Relaxed structures: amorphous Si0.8Ba0.2O1.8 on GaN

The learned potential PET-MAD made the insulator by melting and quenching. DFT then relaxed each cell, the stacks only partly.

A periodic stack with two interfaces, and hydrogen caps where the channel is cut (Ba8Ga120H18N120O81Si32), relaxed in r2SCAN:
379
Lattice="9.5674 5.5237 0 -9.5674 5.5237 0 0 0 49.7348" pbc="T T T"
Ga -4.782 2.768 0.029
Ga -1.593 2.769 0.01
Ga -1.592 8.271 0.033
Ga 1.582 8.251 0.047
Ga -3.226 5.542 0.128
Ga 9.539 5.525 0.091
Ga 6.364 5.558 0.097
N 0.028 1.869 0.618
N -4.861 4.62 0.588
N 1.579 4.614 0.553
N 7.93 4.585 0.635
N -6.317 7.339 0.572
N 3.196 7.367 0.64
N -3.187 1.854 0.696
N -1.634 4.578 0.698
N 4.775 4.634 0.694
N -0.031 7.338 0.652
N -3.183 7.42 0.691
N 1.555 10.093 0.683
Ga 1.593 4.605 2.549
Ga -6.362 7.356 2.544
Ga -3.188 1.847 2.62
Ga 0.006 1.855 2.581
Ga -4.806 4.608 2.569
Ga -1.596 4.597 2.613
Ga 4.779 4.604 2.608
Ga -3.192 7.383 2.615
Ga -0.006 7.359 2.599
Ga 3.193 7.361 2.589
Ga -1.603 10.12 2.61
Ga 1.598 10.122 2.604
N 0 0 3.237
N -4.784 2.762 3.237
N -1.595 2.762 3.237
N 1.595 2.762 3.237
N 4.784 2.762 3.237
N -6.378 5.524 3.237
N -3.189 5.524 3.237
N 0 5.524 3.237
N 3.189 5.524 3.237
N 6.378 5.524 3.237
N -1.595 8.286 3.237
N 1.595 8.286 3.237
Ga 0 0 5.194
Ga -4.784 2.762 5.194
Ga -1.595 2.762 5.194
Ga 1.595 2.762 5.194
Ga 4.784 2.762 5.194
Ga -6.378 5.524 5.194
Ga -3.189 5.524 5.194
Ga 0 5.524 5.194
Ga 3.189 5.524 5.194
Ga 6.378 5.524 5.194
Ga -1.595 8.286 5.194
Ga 1.595 8.286 5.194
N -3.189 1.841 5.835
N 0 1.841 5.835
N 3.189 1.841 5.835
N -7.973 4.603 5.835
N -4.784 4.603 5.835
N -1.595 4.603 5.835
N 1.595 4.603 5.835
N 4.784 4.603 5.835
N 7.973 4.603 5.835
N -3.189 7.365 5.835
N 0 7.365 5.835
N 3.189 7.365 5.835
Ga -3.189 1.841 7.792
Ga 0 1.841 7.792
Ga 3.189 1.841 7.792
Ga -7.973 4.603 7.792
Ga -4.784 4.603 7.792
Ga -1.595 4.603 7.792
Ga 1.595 4.603 7.792
Ga 4.784 4.603 7.792
Ga 7.973 4.603 7.792
Ga -3.189 7.365 7.792
Ga 0 7.365 7.792
Ga 3.189 7.365 7.792
N 0 0 8.432
N -4.784 2.762 8.432
N -1.595 2.762 8.432
N 1.595 2.762 8.432
N 4.784 2.762 8.432
N -6.378 5.524 8.432
N -3.189 5.524 8.432
N 0 5.524 8.432
N 3.189 5.524 8.432
N 6.378 5.524 8.432
N -1.595 8.286 8.432
N 1.595 8.286 8.432
Ga 0 0 10.389
Ga -4.784 2.762 10.389
Ga -1.595 2.762 10.389
Ga 1.595 2.762 10.389
Ga 4.784 2.762 10.389
Ga -6.378 5.524 10.389
Ga -3.189 5.524 10.389
Ga 0 5.524 10.389
Ga 3.189 5.524 10.389
Ga 6.378 5.524 10.389
Ga -1.595 8.286 10.389
Ga 1.595 8.286 10.389
N -3.189 1.841 11.029
N 0 1.841 11.029
N 3.189 1.841 11.029
N -7.973 4.603 11.029
N -4.784 4.603 11.029
N -1.595 4.603 11.029
N 1.595 4.603 11.029
N 4.784 4.603 11.029
N 7.973 4.603 11.029
N -3.189 7.365 11.029
N 0 7.365 11.029
N 3.189 7.365 11.029
H -3.189 1.841 12.049
H 0 1.841 12.049
H 3.189 1.841 12.049
H -7.973 4.603 12.049
H -1.595 4.603 12.049
H 4.784 4.603 12.049
H -3.189 7.365 12.049
H 0 7.365 12.049
H 3.189 7.365 12.049
H -3.189 1.841 16.009
H 0 1.841 16.009
H 3.189 1.841 16.009
H -7.973 4.603 16.009
H -1.595 4.603 16.009
H 4.784 4.603 16.009
H -3.189 7.365 16.009
H 0 7.365 16.009
H 3.189 7.365 16.009
N -3.189 1.841 17.029
N 0 1.841 17.029
N 3.189 1.841 17.029
N -7.973 4.603 17.029
N -4.784 4.603 17.029
N -1.595 4.603 17.029
N 1.595 4.603 17.029
N 4.784 4.603 17.029
N 7.973 4.603 17.029
N -3.189 7.365 17.029
N 0 7.365 17.029
N 3.189 7.365 17.029
Ga 0 0 17.669
Ga -4.784 2.762 17.669
Ga -1.595 2.762 17.669
Ga 1.595 2.762 17.669
Ga 4.784 2.762 17.669
Ga -6.378 5.524 17.669
Ga -3.189 5.524 17.669
Ga 0 5.524 17.669
Ga 3.189 5.524 17.669
Ga 6.378 5.524 17.669
Ga -1.595 8.286 17.669
Ga 1.595 8.286 17.669
N 0 0 19.626
N -4.784 2.762 19.626
N -1.595 2.762 19.626
N 1.595 2.762 19.626
N 4.784 2.762 19.626
N -6.378 5.524 19.626
N -3.189 5.524 19.626
N 0 5.524 19.626
N 3.189 5.524 19.626
N 6.378 5.524 19.626
N -1.595 8.286 19.626
N 1.595 8.286 19.626
Ga -3.189 1.841 20.266
Ga 0 1.841 20.266
Ga 3.189 1.841 20.266
Ga -7.973 4.603 20.266
Ga -4.784 4.603 20.266
Ga -1.595 4.603 20.266
Ga 1.595 4.603 20.266
Ga 4.784 4.603 20.266
Ga 7.973 4.603 20.266
Ga -3.189 7.365 20.266
Ga 0 7.365 20.266
Ga 3.189 7.365 20.266
N -3.189 1.841 22.223
N 0 1.841 22.223
N 3.189 1.841 22.223
N -7.973 4.603 22.223
N -4.784 4.603 22.223
N -1.595 4.603 22.223
N 1.595 4.603 22.223
N 4.784 4.603 22.223
N 7.973 4.603 22.223
N -3.189 7.365 22.223
N 0 7.365 22.223
N 3.189 7.365 22.223
Ga 0 0 22.863
Ga -4.784 2.762 22.863
Ga -1.595 2.762 22.863
Ga 1.595 2.762 22.863
Ga 4.784 2.762 22.863
Ga -6.378 5.524 22.863
Ga -3.189 5.524 22.863
Ga 0 5.524 22.863
Ga 3.189 5.524 22.863
Ga 6.378 5.524 22.863
Ga -1.595 8.286 22.863
Ga 1.595 8.286 22.863
N 0 0 24.82
N -4.784 2.762 24.82
N -1.595 2.762 24.82
N 1.595 2.762 24.82
N 4.784 2.762 24.82
N -6.378 5.524 24.82
N -3.189 5.524 24.82
N 0 5.524 24.82
N 3.189 5.524 24.82
N 6.378 5.524 24.82
N -1.595 8.286 24.82
N 1.595 8.286 24.82
Ga -4.796 4.593 25.443
Ga -1.576 4.597 25.419
Ga 0.006 7.367 25.444
Ga 3.182 7.358 25.45
Ga -3.187 1.842 25.484
Ga 0.001 1.839 25.487
Ga 3.202 1.852 25.47
Ga 1.592 4.595 25.472
Ga 4.786 4.607 25.499
Ga 7.973 4.618 25.494
Ga -3.189 7.388 25.453
Ga 1.591 10.121 25.465
N -0.01 1.836 27.436
N -3.192 1.875 27.442
N -1.566 4.612 27.359
N 1.568 4.569 27.42
N 4.79 4.634 27.443
N 3.181 7.34 27.387
N -6.316 7.379 27.38
N -3.147 7.373 27.424
N 0.029 7.373 27.355
N 1.623 10.099 27.4
N -4.76 4.573 27.462
N 7.97 4.645 27.466
Ga -3.151 5.527 27.772
Ga -6.353 5.547 28.025
Ga 0.005 5.534 28.042
Ga 3.157 5.482 28.048
Ga 4.744 8.238 28.038
Ga -1.557 8.313 28.035
Ga 1.615 8.268 28.016
Ga 1.629 2.73 28.053
Ga -1.579 2.788 28.072
Ga -9.529 5.511 28.11
Ga 6.368 5.546 28.124
Ga 4.811 2.779 28.208
O 1.799 2.398 29.837
O -1.695 3.341 29.803
O -6.426 5.586 29.832
O -0.198 5.881 29.827
O -0.983 8.468 29.775
O 2.861 5.507 29.86
O -9.087 5.553 29.888
O 6.481 6.004 29.934
O 4.383 7.824 29.934
O -4.398 8.468 29.915
O 1.648 7.814 29.95
Si -7.744 6.365 30.358
Si 0.033 7.366 30.369
Si 3.04 6.829 30.782
Si 5.577 6.984 30.839
Si -1.598 2.973 31.354
O -0.56 1.775 31.648
O 4.424 6.253 31.678
O -3.091 2.417 31.763
Ba 3.851 3.482 31.825
O -7.63 6.502 31.976
O -0.22 7.503 31.973
Ba -1.476 10.09 32.137
O 2.234 6.936 32.213
O -1.192 4.173 32.379
Si 0.61 1.492 32.8
Si 0.892 7.065 33.096
O 1.065 3.035 33.252
O 5.923 4.01 33.425
Si -0.101 4.134 33.595
O 0.522 5.622 33.737
O 0.016 0.425 33.756
O 0.94 8.233 34.19
O -1.56 8.727 34.808
Si -3.235 8.915 34.838
O -0.816 3.633 34.953
O -3.961 7.532 35.222
Si -0.045 8.578 35.484
O 6.042 4.422 36.132
O 0.443 9.993 36.134
Si -0.212 2.993 36.374
O 1.32 3.287 36.544
O -0.031 7.399 36.521
O -0.545 1.405 36.626
Ba -2.112 6.259 36.632
Ba 3.626 2.463 36.888
Si 9.399 5.477 37.232
O -1.322 3.782 37.337
Si 6.502 4.244 37.708
O 8.049 4.834 37.891
O -3.251 8.209 38.109
O -8.643 5.641 38.45
O 5.606 5.164 38.682
Ba 4.487 7.375 38.711
O -5.997 6.185 38.812
Si -1.598 3.664 38.943
O -2.599 2.462 39.224
Si -7.368 5.721 39.469
O -2.202 5.127 39.573
O -0.177 3.905 39.678
O 0.257 6.445 40.139
O -7.2 4.258 40.276
Ba -3.678 7.248 40.446
Ba 7.445 5.839 40.545
Si -0.8 5.221 40.644
O -1.339 8.87 40.617
O 1.745 1.254 40.656
O 4.742 6.757 41.059
Si -0.407 7.662 41.083
O -1.46 6.522 41.689
Si 2.081 9.325 41.83
O -0.942 4.128 41.916
O 0.893 8.245 41.94
Si 1.842 1.216 42.266
Si 4.601 7.482 42.444
O 3.471 8.708 42.475
O -7.914 5.156 42.668
O -6.24 7.149 42.786
O 0.788 2.271 42.878
O -3.461 2.393 42.947
Si -0.171 3.571 43.179
O 4.195 3.925 43.556
O 4.202 6.564 43.728
O 0.604 4.857 43.806
Si 3.997 2.38 44.072
O -1.245 2.968 44.239
O -3.422 4.571 44.176
Si -2.839 3.078 44.282
O -4.123 7.205 44.257
Si 4.049 5.199 44.544
Si -3.729 5.865 45.15
Si 1.08 5.205 45.314
O 2.66 5.458 45.287
O 3.055 2.501 45.376
O -3.319 2.307 45.681
O 5.121 4.965 45.737
O -2.234 6.146 45.787
O 0.512 6.678 45.807
Ba 3.499 8.876 45.867
O -4.968 5.466 46.022
O 1.056 1.017 46.055
O 0.843 3.793 46.084
O 0.738 9.362 46.184
Si 1.757 2.469 46.382
Si 0.402 7.901 46.896
Si -8.556 5.259 47.065
Si -3.182 2.055 47.306
Si 4.994 4.84 47.348
Si -1.798 6.242 47.336
O -1.143 7.834 47.587
O 6.229 5.936 47.824
O 2.124 2.539 47.931
O -1.828 2.597 47.93
O -4.532 2.723 47.921
O -7.13 5.078 47.853
O -0.556 5.393 47.929
O 3.616 5.442 47.912
O 5.396 3.422 47.991
O 1.55 7.764 48.005
O -0.241 10.873 48.045
O -3.147 6.002 48.133
Ga -6.487 5.495 49.59
Ga 1.652 2.754 49.67
Ga 4.839 2.814 49.673
Ga -0.068 5.49 49.702
Ga 3.199 5.538 49.695

A periodic stack with two interfaces, and hydrogen caps where the channel is cut (Ba8Ga120H18N120O81Si32), relaxed in r2SCAN:
379
Lattice="9.5674 5.5237 0 -9.5674 5.5237 0 0 0 47.7508" pbc="T T T"
Ga -6.37 5.444 0.024
Ga -4.787 8.26 0.017
Ga 1.554 8.304 0.033
Ga 3.178 5.511 0.123
Ga 4.781 8.249 0.074
N -0.019 1.867 0.572
N -1.597 4.605 0.64
N -6.376 7.299 0.626
N -3.197 7.334 0.595
N 0.01 7.331 0.63
N -1.603 10.095 0.59
N 1.533 10.133 0.625
N -4.772 4.559 0.683
N 1.6 4.587 0.677
N 4.776 4.581 0.684
N 6.393 7.331 0.667
N 3.122 7.362 0.66
Ga -3.179 1.837 2.592
Ga -0.008 1.849 2.552
Ga -4.777 4.6 2.606
Ga -1.597 4.601 2.576
Ga 1.591 4.601 2.61
Ga 4.79 4.6 2.612
Ga 7.972 4.602 2.563
Ga -6.378 7.356 2.582
Ga -3.191 7.357 2.572
Ga 0.004 7.357 2.588
Ga 3.177 7.368 2.616
Ga 1.582 10.133 2.585
N 0 0 3.237
N -4.784 2.762 3.237
N -1.595 2.762 3.237
N 1.595 2.762 3.237
N 4.784 2.762 3.237
N -6.378 5.524 3.237
N -3.189 5.524 3.237
N 0 5.524 3.237
N 3.189 5.524 3.237
N 6.378 5.524 3.237
N -1.595 8.286 3.237
N 1.595 8.286 3.237
Ga 0 0 5.194
Ga -4.784 2.762 5.194
Ga -1.595 2.762 5.194
Ga 1.595 2.762 5.194
Ga 4.784 2.762 5.194
Ga -6.378 5.524 5.194
Ga -3.189 5.524 5.194
Ga 0 5.524 5.194
Ga 3.189 5.524 5.194
Ga 6.378 5.524 5.194
Ga -1.595 8.286 5.194
Ga 1.595 8.286 5.194
N -3.189 1.841 5.835
N 0 1.841 5.835
N 3.189 1.841 5.835
N -7.973 4.603 5.835
N -4.784 4.603 5.835
N -1.595 4.603 5.835
N 1.595 4.603 5.835
N 4.784 4.603 5.835
N 7.973 4.603 5.835
N -3.189 7.365 5.835
N 0 7.365 5.835
N 3.189 7.365 5.835
Ga -3.189 1.841 7.791
Ga 0 1.841 7.791
Ga 3.189 1.841 7.791
Ga -7.973 4.603 7.791
Ga -4.784 4.603 7.791
Ga -1.595 4.603 7.791
Ga 1.595 4.603 7.791
Ga 4.784 4.603 7.791
Ga 7.973 4.603 7.791
Ga -3.189 7.365 7.791
Ga 0 7.365 7.791
Ga 3.189 7.365 7.791
N 0 0 8.432
N -4.784 2.762 8.432
N -1.595 2.762 8.432
N 1.595 2.762 8.432
N 4.784 2.762 8.432
N -6.378 5.524 8.432
N -3.189 5.524 8.432
N 0 5.524 8.432
N 3.189 5.524 8.432
N 6.378 5.524 8.432
N -1.595 8.286 8.432
N 1.595 8.286 8.432
Ga 0 0 10.389
Ga -4.784 2.762 10.389
Ga -1.595 2.762 10.389
Ga 1.595 2.762 10.389
Ga 4.784 2.762 10.389
Ga -6.378 5.524 10.389
Ga -3.189 5.524 10.389
Ga 0 5.524 10.389
Ga 3.189 5.524 10.389
Ga 6.378 5.524 10.389
Ga -1.595 8.286 10.389
Ga 1.595 8.286 10.389
N -3.189 1.841 11.029
N 0 1.841 11.029
N 3.189 1.841 11.029
N -7.973 4.603 11.029
N -4.784 4.603 11.029
N -1.595 4.603 11.029
N 1.595 4.603 11.029
N 4.784 4.603 11.029
N 7.973 4.603 11.029
N -3.189 7.365 11.029
N 0 7.365 11.029
N 3.189 7.365 11.029
H -3.189 1.841 12.049
H 0 1.841 12.049
H 3.189 1.841 12.049
H -7.973 4.603 12.049
H -1.595 4.603 12.049
H 4.784 4.603 12.049
H -3.189 7.365 12.049
H 0 7.365 12.049
H 3.189 7.365 12.049
H -3.189 1.841 16.009
H 0 1.841 16.009
H 3.189 1.841 16.009
H -7.973 4.603 16.009
H -1.595 4.603 16.009
H 4.784 4.603 16.009
H -3.189 7.365 16.009
H 0 7.365 16.009
H 3.189 7.365 16.009
N -3.189 1.841 17.029
N 0 1.841 17.029
N 3.189 1.841 17.029
N -7.973 4.603 17.029
N -4.784 4.603 17.029
N -1.595 4.603 17.029
N 1.595 4.603 17.029
N 4.784 4.603 17.029
N 7.973 4.603 17.029
N -3.189 7.365 17.029
N 0 7.365 17.029
N 3.189 7.365 17.029
Ga 0 0 17.669
Ga -4.784 2.762 17.669
Ga -1.595 2.762 17.669
Ga 1.595 2.762 17.669
Ga 4.784 2.762 17.669
Ga -6.378 5.524 17.669
Ga -3.189 5.524 17.669
Ga 0 5.524 17.669
Ga 3.189 5.524 17.669
Ga 6.378 5.524 17.669
Ga -1.595 8.286 17.669
Ga 1.595 8.286 17.669
N 0 0 19.626
N -4.784 2.762 19.626
N -1.595 2.762 19.626
N 1.595 2.762 19.626
N 4.784 2.762 19.626
N -6.378 5.524 19.626
N -3.189 5.524 19.626
N 0 5.524 19.626
N 3.189 5.524 19.626
N 6.378 5.524 19.626
N -1.595 8.286 19.626
N 1.595 8.286 19.626
Ga -3.189 1.841 20.266
Ga 0 1.841 20.266
Ga 3.189 1.841 20.266
Ga -7.973 4.603 20.266
Ga -4.784 4.603 20.266
Ga -1.595 4.603 20.266
Ga 1.595 4.603 20.266
Ga 4.784 4.603 20.266
Ga 7.973 4.603 20.266
Ga -3.189 7.365 20.266
Ga 0 7.365 20.266
Ga 3.189 7.365 20.266
N -3.189 1.841 22.223
N 0 1.841 22.223
N 3.189 1.841 22.223
N -7.973 4.603 22.223
N -4.784 4.603 22.223
N -1.595 4.603 22.223
N 1.595 4.603 22.223
N 4.784 4.603 22.223
N 7.973 4.603 22.223
N -3.189 7.365 22.223
N 0 7.365 22.223
N 3.189 7.365 22.223
Ga 0 0 22.863
Ga -4.784 2.762 22.863
Ga -1.595 2.762 22.863
Ga 1.595 2.762 22.863
Ga 4.784 2.762 22.863
Ga -6.378 5.524 22.863
Ga -3.189 5.524 22.863
Ga 0 5.524 22.863
Ga 3.189 5.524 22.863
Ga 6.378 5.524 22.863
Ga -1.595 8.286 22.863
Ga 1.595 8.286 22.863
N 0 0 24.82
N -4.784 2.762 24.82
N -1.595 2.762 24.82
N 1.595 2.762 24.82
N 4.784 2.762 24.82
N -6.378 5.524 24.82
N -3.189 5.524 24.82
N 0 5.524 24.82
N 3.189 5.524 24.82
N 6.378 5.524 24.82
N -1.595 8.286 24.82
N 1.595 8.286 24.82
Ga -1.606 4.6 25.423
Ga -6.371 7.356 25.432
Ga 0.004 1.837 25.476
Ga -7.972 4.604 25.493
Ga -4.777 4.6 25.453
Ga 1.612 4.601 25.453
Ga 4.775 4.62 25.477
Ga 7.975 4.611 25.484
Ga -3.188 7.359 25.459
Ga 0.003 7.388 25.475
Ga 3.188 7.386 25.53
Ga 6.374 7.359 25.47
N 0.04 1.857 27.441
N -7.96 4.623 27.44
N -4.741 4.607 27.356
N -1.585 4.61 27.358
N 1.611 4.615 27.438
N 4.73 4.649 27.431
N 7.994 4.618 27.426
N 6.397 7.342 27.405
N -6.346 7.351 27.36
N -3.196 7.369 27.403
N -0.004 7.383 27.493
N 3.179 7.446 27.517
Ga -0.006 5.519 27.813
Ga 4.776 2.781 27.93
Ga 1.658 2.748 28.017
Ga -1.576 2.755 28
Ga -6.323 5.505 28.01
Ga 0.016 0.016 28.105
Ga -4.731 2.805 28.109
Ga -3.192 5.536 28.071
Ga 6.378 5.529 28.081
Ga -1.623 8.307 28.095
Ga 3.162 5.608 28.176
Ga 1.57 8.35 28.236
O 2.103 2.699 29.802
O -1.608 2.964 29.818
O -2.896 5.295 29.85
O -5.947 5.462 29.77
O 0.08 0.099 29.943
O -4.266 2.992 29.851
O 4.806 2.97 29.887
O 6.263 5.199 29.878
O 2.786 5.931 29.925
O -2.06 8.35 29.87
O 1.052 8.655 29.991
Si -2.945 3.758 30.372
Si 6.303 3.708 30.454
Si 3.382 2.82 30.782
Si 0.667 9.951 30.885
Si -6.153 5.533 31.346
O 0.674 5.125 31.415
Si 2.241 5.413 31.363
O 3.153 4.082 31.726
O -7.635 5.014 31.726
Ba 0.059 2.514 31.762
O -6.104 7.104 31.786
O -2.784 3.69 32.009
O -3.382 9.072 32.028
O -0.349 9.648 32.141
O -5.103 4.832 32.316
O 4.678 7.788 32.561
O 2.616 6.336 32.685
Si -4.164 3.661 32.929
Ba -0.455 6.981 32.969
Si 4.032 6.628 33.442
Si 6.025 4.13 33.536
O 5.075 5.415 33.515
O -0.478 0.976 33.593
Si -0.488 10.435 33.641
O 7.521 4.444 34.08
O -2.63 6.427 34.054
O -4.275 8.538 34.436
O -4.028 3.745 34.494
O 0.528 9.838 34.735
O 3.772 7.091 34.988
Si -3.543 7.228 35.087
O 0.067 5.815 35.186
Ba -6.401 4.534 35.852
Ba -2.249 4.554 35.896
O -4.458 6.279 35.993
O -2.406 7.962 36.144
Si 0.832 5.494 36.519
Si 3.693 6.58 36.542
O 2.429 5.566 36.555
Ba 8.787 5.549 36.794
O 0.361 3.996 36.985
O 4.956 5.609 37.035
O 3.539 7.843 37.508
Si -2.617 7.997 37.713
O 0.327 6.443 37.821
O -1.061 2.156 38.079
O -4.016 8.699 38.091
O -8.2 5.431 38.253
O -2.366 6.488 38.328
Si -0.074 3.319 38.425
Si 5.029 4.683 38.376
O -1.372 8.863 38.419
Si -0.853 6.127 38.875
O 3.53 4.655 39.029
O 1.322 3.14 39.225
O -0.917 4.561 39.204
O 6.06 5.35 39.421
Si -8.321 5.305 39.831
Si 2.693 3.579 39.936
Ba 2.916 7.405 40.044
Si -0.764 8.691 39.957
O 0.76 9.213 40.092
O 3.592 2.283 40.205
O -0.639 7.058 40.198
O 0.095 0.611 40.597
O -6.944 5.436 40.714
O -1.818 9.359 40.941
Si 6.527 4.996 40.982
O 2.357 4.424 41.311
Ba -2.814 4.278 41.377
Si -6.221 6.731 41.44
O -0.787 2.959 41.55
O 7.212 6.372 41.464
Si -0.827 1.4 41.701
O 4.644 8.215 41.69
O 5.403 4.362 41.86
O -4.854 6.384 42.163
O 2.195 2.041 42.344
Si 2.14 3.624 42.729
O -0.501 0.927 43.241
Si 4.627 8.124 43.277
O 0.945 4.38 43.507
Ba -3.534 8.179 43.541
O 3.399 3.754 43.793
O 4.744 6.58 43.824
O -3.693 3.501 43.865
O 0.069 6.887 43.925
O 3.222 8.705 43.862
O -1.582 4.853 43.991
O -0.588 9.421 43.981
O -7.95 5.172 44.089
Si 0.023 10.939 44.317
Si -0.057 5.298 44.381
Si -0.167 8.158 44.91
Si 2.466 9.622 44.926
Si -2.672 4.106 45.004
Si 3.308 3.673 45.404
Si 4.821 6.302 45.406
O 1.294 8.562 45.715
O -0.233 0.217 45.865
O 4.638 2.901 45.917
O -1.969 2.97 45.891
O -3.318 5.285 45.897
O 0.214 5.298 45.95
O 3.472 5.309 45.904
O 6.11 5.492 45.907
O -1.37 7.935 45.939
O 1.978 3.024 45.974
O -6.278 4.794 46.075
O 4.574 7.713 46.108
Ga -0.044 0.03 47.663
Ga -1.639 2.777 47.676
Ga 1.608 2.752 47.745
Ga -3.205 5.477 47.709
Ga 0.004 5.475 47.744
Ga 6.373 5.5 47.738
Ga -1.592 8.237 47.742
